Relaxed structures: Pm-3m NbIr3(110) on Imma Ca3GeO(121)

3 cells of NbIr3(110) on 1 of Ca3GeO(121), with [1-11] along [1-11]; the film is strained by −1.1% and −1.4% in the plane and +0.9% along its normal. The learned potential PET-MAD placed the film on the substrate, for up to three pairs of terminations. DFT then relaxed up to 6 Å on each side of the interface, with the rest of the substrate held and the rest of the film rigid, and the same atoms of each slab alone.

The interface (42 Ca, 14 Ge, 45 Ir, 15 Nb and 14 O atoms), relaxed in r2SCAN+rVV10:
130
Lattice="6.6461 0 0 -0.0313 9.4113 0 0 0 50.4" pbc="T T F"
Ca 2.297 4.643 7.312
Ca 4.377 9.365 7.311
Ca 0.107 2.274 8.537
O 0.316 4.644 8.504
Ca 6.579 6.981 8.457
O 6.353 9.334 8.498
Ge 3.337 2.275 8.664
Ge 3.364 6.976 8.685
Ca 4.92 4.598 9.936
Ca 1.767 9.238 9.935
Ca 1.558 4.779 10.421
Ca 5.13 9.374 10.426
Ca 3.22 2.295 11.746
Ge 0.037 2.292 11.843
Ge 0.017 7.008 11.847
O 3.377 4.636 11.868
Ca 3.469 7.001 11.936
O 3.302 9.364 11.868
Ca 5.152 4.454 13.354
Ca 1.525 9.361 13.351
Ca 4.88 0.153 13.639
Ca 1.83 4.657 13.642
Ca 6.513 7.014 15.013
Ge 3.346 2.315 15.162
O 0.019 4.662 15.158
Ge 3.339 7.008 15.153
O 0.004 9.367 15.158
Ca 0.172 2.309 15.303
Ca 4.855 4.667 16.674
Ca 1.804 9.17 16.677
Ca 1.533 4.869 16.962
Ca 5.129 9.373 16.965
Ca 3.197 2.319 18.336
Ge 0.023 2.313 18.477
O 3.334 4.673 18.481
Ge -0.002 7.032 18.485
O 3.318 9.378 18.481
Ca 3.471 7.026 18.626
Ca 5.134 4.476 20
Ca 1.507 9.383 19.997
Ca 4.863 0.175 20.285
Ca 1.813 4.679 20.288
Ca 6.495 7.036 21.659
Ge 3.328 2.337 21.808
O 0.002 4.684 21.804
Ge 3.321 7.03 21.8
O -0.014 9.389 21.804
Ca 0.154 2.331 21.949
Ca 4.837 4.689 23.32
Ca 1.787 9.192 23.323
Ca 1.515 4.891 23.608
Ca 5.111 9.395 23.611
Ca 3.236 2.345 25.02
Ge 0.006 2.348 25.086
O 3.313 4.731 25.106
Ge -0.021 7.06 25.142
O 3.309 9.37 25.107
Ca 3.409 7.052 25.279
Ca 1.445 0 26.498
Ca 5.213 4.623 26.491
Ca 4.932 0.053 27.089
Ca 1.724 4.717 27.082
Ge 3.315 2.366 28.049
O 0.206 0.03 28.412
O 6.452 4.682 28.407
Ge 3.316 7.069 28.529
Ca 0.022 2.36 28.667
Ca 6.621 7.064 28.824
Ca 2.342 0.287 29.377
Ca 4.321 4.431 29.374
Ir 4.465 1.647 30.77
Ir 2.197 3.071 30.771
Ir 0.076 4.737 30.813
Ir 6.553 9.393 30.812
Ir 4.467 6.504 30.861
Ir 2.156 7.622 30.858
Nb 0.007 2.359 32.046
Nb 2.219 5.422 32.128
Nb 4.409 8.707 32.126
Ir 2.215 0.759 32.202
Ir 4.445 3.959 32.203
Ir -0.01 7.065 32.222
Ir 0.011 0.011 33.534
Ir 4.452 1.591 33.542
Ir 2.208 3.127 33.542
Ir 0.002 4.707 33.534
Ir 4.42 6.284 33.591
Ir 2.209 7.845 33.59
Nb 2.236 0.78 34.897
Ir 0.007 2.359 34.925
Nb 4.424 3.937 34.897
Ir 2.206 5.486 34.935
Nb -0.009 7.065 34.894
Ir 4.422 8.644 34.935
Ir 0.015 0.006 36.305
Ir 4.44 1.574 36.307
Ir 2.22 3.143 36.305
Ir -0.001 4.712 36.307
Ir 4.425 6.28 36.305
Ir 2.204 7.849 36.307
Ir 2.228 0.79 37.693
Nb 0.007 2.358 37.693
Ir 4.433 3.927 37.693
Nb 2.212 5.495 37.693
Ir -0.008 7.064 37.693
Nb 4.417 8.633 37.693
Ir 0.01 0.008 39.075
Ir 4.443 1.571 39.075
Ir 2.215 3.145 39.075
Ir 0.002 4.708 39.075
Ir 4.42 6.282 39.075
Ir 2.207 7.845 39.075
Nb 2.226 0.79 40.458
Ir 0.007 2.356 40.488
Nb 4.431 3.927 40.458
Ir 2.212 5.494 40.488
Nb -0.01 7.064 40.458
Ir 4.417 8.631 40.488
Ir 0.006 0.009 41.911
Ir 4.445 1.567 41.909
Ir 2.211 3.146 41.911
Ir 0.004 4.704 41.909
Ir 4.416 6.283 41.911
Ir 2.209 7.841 41.909
Ir 2.23 0.786 43.088
Nb 0.006 2.356 43.111
Ir 4.435 3.923 43.088
Nb 2.211 5.493 43.111
Ir -0.006 7.06 43.088
Nb 4.416 8.63 43.111

The strained slab of Pm-3m NbIr3(110) alone (45 Ir and 15 Nb atoms), relaxed in r2SCAN+rVV10:
60
Lattice="6.6461 0 0 -0.0313 9.4113 0 0 0 25.6" pbc="T T F"
Ir 0.003 0.025 6.692
Ir 4.458 1.561 6.692
Ir 2.208 3.162 6.692
Ir 0.016 4.699 6.692
Ir 4.413 6.299 6.692
Ir 2.222 7.835 6.692
Nb 0.01 2.361 7.889
Nb 2.215 5.499 7.888
Nb 4.42 8.636 7.888
Ir 2.231 0.793 7.974
Ir 4.435 3.93 7.974
Ir -0.006 7.068 7.974
Ir 0.017 0.005 9.369
Ir 4.444 1.582 9.369
Ir 2.222 3.142 9.369
Ir 0.003 4.719 9.369
Ir 4.427 6.279 9.369
Ir 2.208 7.856 9.369
Nb 2.231 0.793 10.7
Ir 0.01 2.361 10.736
Nb 4.436 3.93 10.7
Ir 2.215 5.499 10.736
Nb -0.005 7.067 10.7
Ir 4.42 8.636 10.736
Ir 0.018 0.009 12.098
Ir 4.443 1.577 12.1
Ir 2.223 3.146 12.098
Ir 0.002 4.714 12.1
Ir 4.428 6.283 12.098
Ir 2.207 7.851 12.1
Ir 2.232 0.793 13.486
Nb 0.011 2.361 13.485
Ir 4.437 3.93 13.486
Nb 2.216 5.498 13.485
Ir -0.005 7.067 13.486
Nb 4.421 8.635 13.485
Ir 0.013 0.011 14.868
Ir 4.447 1.574 14.868
Ir 2.218 3.148 14.868
Ir 0.005 4.711 14.868
Ir 4.423 6.285 14.868
Ir 2.21 7.848 14.868
Nb 2.23 0.793 16.25
Ir 0.01 2.359 16.28
Nb 4.435 3.93 16.25
Ir 2.215 5.496 16.28
Nb -0.006 7.067 16.25
Ir 4.42 8.633 16.28
Ir 0.009 0.011 17.703
Ir 4.448 1.57 17.701
Ir 2.214 3.148 17.703
Ir 0.007 4.707 17.701
Ir 4.419 6.286 17.703
Ir 2.212 7.844 17.701
Ir 2.233 0.788 18.88
Nb 0.009 2.359 18.903
Ir 4.438 3.926 18.88
Nb 2.214 5.496 18.903
Ir -0.003 7.063 18.88
Nb 4.419 8.633 18.903

The interface (42 Ca, 14 Ge, 45 Ir, 15 Nb and 14 O atoms), relaxed in r2SCAN+rVV10:
130
Lattice="6.6461 0 0 -0.0313 9.4113 0 0 0 50.4" pbc="T T F"
Ca 4.326 4.63 7.246
Ca 2.362 9.367 7.252
O 6.334 4.663 8.416
Ca 6.579 7.018 8.355
O 0.344 9.347 8.422
Ca 0.116 2.31 8.466
Ge 3.347 2.308 8.674
Ge 3.367 7.012 8.682
Ca 1.698 4.777 10.057
Ca 4.995 9.402 10.064
Ca 5.053 4.633 10.275
Ca 1.639 9.182 10.27
Ca 3.207 2.303 11.747
Ge 0.026 2.267 11.82
Ge 0.028 6.973 11.828
O 3.351 4.644 11.868
O 3.327 9.364 11.87
Ca 3.479 7.009 11.957
Ca 1.525 9.361 13.349
Ca 5.152 4.454 13.352
Ca 4.88 0.153 13.637
Ca 1.83 4.657 13.64
Ca 6.513 7.014 15.011
Ge 3.346 2.315 15.161
O 0.019 4.662 15.156
Ge 3.339 7.008 15.152
O 0.004 9.367 15.156
Ca 0.172 2.309 15.301
Ca 4.855 4.667 16.672
Ca 1.804 9.17 16.675
Ca 1.533 4.869 16.96
Ca 5.129 9.373 16.963
Ca 3.197 2.319 18.334
Ge 0.023 2.313 18.475
O 3.334 4.673 18.479
Ge -0.002 7.032 18.483
O 3.318 9.378 18.479
Ca 3.471 7.026 18.624
Ca 5.134 4.476 19.998
Ca 1.507 9.383 19.995
Ca 4.863 0.175 20.283
Ca 1.813 4.679 20.286
Ca 6.495 7.036 21.657
Ge 3.328 2.337 21.806
O 0.002 4.684 21.802
Ge 3.321 7.03 21.798
O -0.014 9.389 21.802
Ca 0.154 2.331 21.947
Ca 4.837 4.689 23.318
Ca 1.787 9.192 23.321
Ca 1.515 4.891 23.606
Ca 5.111 9.395 23.609
Ca 3.219 2.333 25.017
O 3.363 0.001 25.108
Ge -0.007 2.366 25.142
O 3.285 4.674 25.106
Ge -0.009 7.075 25.132
Ca 3.427 7.039 25.181
Ca 1.492 4.659 26.638
Ca 5.139 0.122 26.659
Ca 4.956 4.608 27.007
Ca 1.651 9.379 26.994
Ge 3.319 7.025 28.091
O 0.183 4.7 28.477
O 6.43 9.373 28.482
Ge 3.318 2.322 28.575
Ca 6.608 7.034 28.697
Ca 0.023 2.326 28.932
Ca 2.344 4.973 29.456
Ca 4.259 9.093 29.46
Ir 4.477 1.767 30.928
Ir 2.176 2.892 30.933
Ir 6.566 4.662 30.881
Ir 4.443 6.326 30.852
Ir 2.165 7.74 30.852
Ir 0.044 9.401 30.881
Nb -0.018 7.032 32.119
Nb 2.221 0.684 32.196
Nb 4.422 3.971 32.198
Ir 0.001 2.327 32.288
Ir 2.194 5.433 32.28
Ir 4.417 8.632 32.28
Ir -0.012 4.683 33.606
Ir 4.428 6.264 33.619
Ir 2.184 7.802 33.618
Ir -0.022 9.381 33.605
Ir 4.427 1.547 33.659
Ir 2.217 3.108 33.661
Ir 2.214 0.749 35.006
Nb -0.001 2.327 34.965
Ir 4.43 3.905 35.007
Nb 2.212 5.454 34.971
Ir -0.017 7.033 34.999
Nb 4.4 8.611 34.971
Ir 4.433 1.543 36.377
Ir 2.211 3.111 36.38
Ir -0.008 4.68 36.377
Ir 4.416 6.248 36.38
Ir 2.196 7.817 36.377
Ir -0.025 9.385 36.38
Nb 2.22 0.758 37.765
Ir 0 2.327 37.765
Nb 4.425 3.895 37.765
Ir 2.205 5.464 37.765
Nb -0.016 7.032 37.765
Ir 4.41 8.601 37.765
Ir 4.428 1.545 39.147
Ir 2.215 3.108 39.147
Ir -0.013 4.682 39.147
Ir 4.42 6.245 39.147
Ir 2.192 7.819 39.147
Ir -0.021 9.382 39.147
Nb -0.002 2.327 40.53
Nb 2.203 5.464 40.53
Nb 4.408 8.601 40.53
Ir 2.22 0.756 40.56
Ir 4.424 3.893 40.56
Ir -0.017 7.03 40.56
Ir 4.423 1.545 41.983
Ir 2.216 3.104 41.981
Ir 6.628 4.682 41.983
Ir 4.421 6.241 41.981
Ir 2.187 7.82 41.983
Ir -0.02 9.378 41.981
Nb 2.219 0.756 43.183
Ir 0.001 2.322 43.16
Nb 4.424 3.893 43.183
Ir 2.206 5.459 43.16
Nb -0.018 7.03 43.183
Ir 4.411 8.597 43.16

The interface (42 Ca, 14 Ge, 45 Ir, 15 Nb and 14 O atoms), relaxed in r2SCAN+rVV10:
130
Lattice="6.6461 0 0 -0.0313 9.4113 0 0 0 50.4" pbc="T T F"
Ca 2.297 4.643 7.169
Ca 4.377 9.365 7.168
Ca 6.579 6.981 8.315
Ca 0.107 2.274 8.394
O 0.316 4.644 8.361
O 6.353 9.334 8.355
Ge 3.337 2.275 8.521
Ge 3.364 6.976 8.542
Ca 4.92 4.598 9.793
Ca 1.767 9.238 9.792
Ca 1.558 4.779 10.278
Ca 5.13 9.374 10.284
Ca 3.22 2.295 11.603
Ge 0.037 2.292 11.7
O 3.377 4.636 11.725
Ge 0.017 7.008 11.705
O 3.302 9.364 11.725
Ca 3.469 7.001 11.794
Ca 5.152 4.454 13.211
Ca 1.525 9.361 13.208
Ca 4.88 0.153 13.496
Ca 1.83 4.657 13.499
Ca 6.513 7.014 14.87
Ge 3.346 2.315 15.02
O 0.019 4.662 15.015
Ge 3.339 7.008 15.011
O 0.004 9.367 15.015
Ca 0.172 2.309 15.16
Ca 4.855 4.667 16.531
Ca 1.804 9.17 16.534
Ca 1.533 4.869 16.819
Ca 5.129 9.373 16.822
Ca 3.197 2.319 18.193
Ge 0.023 2.313 18.334
O 3.334 4.673 18.338
Ge -0.002 7.032 18.343
O 3.318 9.378 18.338
Ca 3.471 7.026 18.483
Ca 5.134 4.476 19.857
Ca 1.507 9.383 19.854
Ca 4.863 0.175 20.142
Ca 1.813 4.679 20.145
Ca 6.495 7.036 21.516
Ge 3.328 2.337 21.666
O 0.002 4.684 21.661
Ge 3.321 7.03 21.657
O -0.014 9.389 21.661
Ca 0.154 2.331 21.806
Ca 4.837 4.689 23.177
Ca 1.787 9.192 23.18
Ca 1.515 4.891 23.465
Ca 5.111 9.395 23.468
Ca 3.184 2.362 24.948
Ge 6.572 7.005 24.935
O 3.302 9.386 24.934
Ge 6.627 2.397 24.988
O 3.31 4.724 25.026
Ca 3.428 7.039 25.069
Ca 1.372 9.261 26.277
Ca 5.169 4.652 26.439
Ca 4.873 0.058 26.825
Ca 1.702 4.821 27.002
O 0.135 0.064 28.045
Ge 3.489 2.403 28.109
Ge 3.143 7.211 28.201
Ca 0.025 2.312 28.464
O 6.552 4.677 28.73
Ca 6.404 7.316 28.893
Ca 2.127 0.309 29.185
Ca 4.133 4.718 29.357
Ir 2.53 2.875 30.814
Nb 0.448 4.541 30.822
Nb 2.696 7.462 30.964
Nb 4.763 1.356 31.055
Ir 0.307 9.211 31.15
Ir 4.888 6.096 31.303
Ir 0.384 2.196 32.171
Ir 0.472 6.85 32.236
Ir 2.607 0.53 32.274
Ir 4.816 3.686 32.272
Ir 2.586 5.23 32.277
Ir 4.785 8.442 32.333
Nb 2.593 2.894 33.631
Ir 4.833 1.363 33.711
Ir 0.376 4.48 33.694
Nb 4.808 6.045 33.842
Ir 2.599 7.613 33.751
Nb 0.384 9.2 33.753
Ir 2.613 0.572 35.106
Ir 0.39 2.135 35.1
Ir 4.809 3.69 35.101
Ir 2.586 5.253 35.105
Ir 0.386 6.839 35.1
Ir 4.812 8.42 35.12
Nb 4.826 1.347 36.496
Ir 2.606 2.916 36.496
Nb 0.385 4.484 36.496
Ir 4.811 6.053 36.496
Nb 2.59 7.621 36.496
Ir 0.37 9.19 36.496
Ir 2.613 0.563 37.881
Ir 0.392 2.132 37.884
Ir 4.818 3.7 37.881
Ir 2.597 5.269 37.884
Ir 0.377 6.838 37.881
Ir 4.802 8.406 37.884
Ir 4.826 1.347 39.249
Ir 0.385 4.484 39.249
Ir 2.59 7.621 39.249
Nb 2.605 2.917 39.282
Nb 4.81 6.054 39.282
Nb 0.369 9.191 39.282
Ir 2.616 0.559 40.628
Ir 0.389 2.133 40.629
Ir 4.821 3.696 40.628
Ir 2.594 5.27 40.629
Ir 0.38 6.833 40.628
Ir 4.799 8.408 40.629
Ir 2.607 2.917 41.985
Ir 4.812 6.054 41.985
Ir 0.371 9.191 41.985
Nb 4.825 1.35 42.11
Nb 0.384 4.487 42.11
Nb 2.589 7.625 42.11
Ir 2.621 0.558 43.283
Ir 0.389 2.134 43.283
Ir 4.826 3.695 43.283
Ir 2.594 5.271 43.283
Ir 0.385 6.832 43.283
Ir 4.798 8.409 43.283

The strained slab of Pm-3m NbIr3(110) alone (45 Ir and 15 Nb atoms), relaxed in r2SCAN+rVV10:
60
Lattice="6.6461 0 0 -0.0313 9.4113 0 0 0 25.6" pbc="T T F"
Nb 4.8 1.357 6.714
Ir 2.579 2.925 6.688
Nb 0.358 4.494 6.714
Ir 4.784 6.062 6.688
Nb 2.563 7.631 6.714
Ir 0.343 9.2 6.688
Ir 2.586 0.572 7.856
Ir 0.367 2.143 7.856
Ir 4.791 3.709 7.856
Ir 2.572 5.28 7.856
Ir 0.349 6.846 7.856
Ir 4.777 8.417 7.856
Ir 4.799 1.357 9.301
Ir 0.358 4.494 9.301
Ir 2.563 7.631 9.301
Nb 2.579 2.926 9.362
Nb 4.784 6.063 9.362
Nb 0.342 9.2 9.362
Ir 2.589 0.572 10.723
Ir 0.364 2.142 10.723
Ir 4.794 3.709 10.723
Ir 2.569 5.279 10.723
Ir 0.353 6.846 10.723
Ir 4.774 8.417 10.723
Nb 4.8 1.357 12.117
Ir 2.579 2.926 12.117
Nb 0.358 4.494 12.117
Ir 4.784 6.063 12.117
Nb 2.563 7.631 12.117
Ir 0.343 9.2 12.117
Ir 2.587 0.573 13.503
Ir 0.365 2.142 13.505
Ir 4.792 3.71 13.503
Ir 2.57 5.279 13.505
Ir 0.35 6.848 13.503
Ir 4.775 8.416 13.505
Ir 4.799 1.357 14.871
Nb 2.578 2.927 14.903
Ir 0.358 4.494 14.871
Nb 4.783 6.064 14.903
Ir 2.563 7.631 14.871
Nb 0.342 9.201 14.903
Ir 2.589 0.569 16.249
Ir 4.794 3.706 16.249
Ir 0.353 6.843 16.249
Ir 0.362 2.143 16.25
Ir 2.567 5.28 16.25
Ir 4.772 8.418 16.25
Ir 2.58 2.927 17.606
Ir 4.785 6.064 17.606
Ir 0.344 9.201 17.606
Nb 4.798 1.36 17.731
Nb 0.357 4.497 17.731
Nb 2.562 7.635 17.731
Ir 2.594 0.568 18.904
Ir 0.362 2.144 18.904
Ir 4.799 3.705 18.904
Ir 2.567 5.281 18.904
Ir 0.358 6.842 18.904
Ir 4.772 8.418 18.904
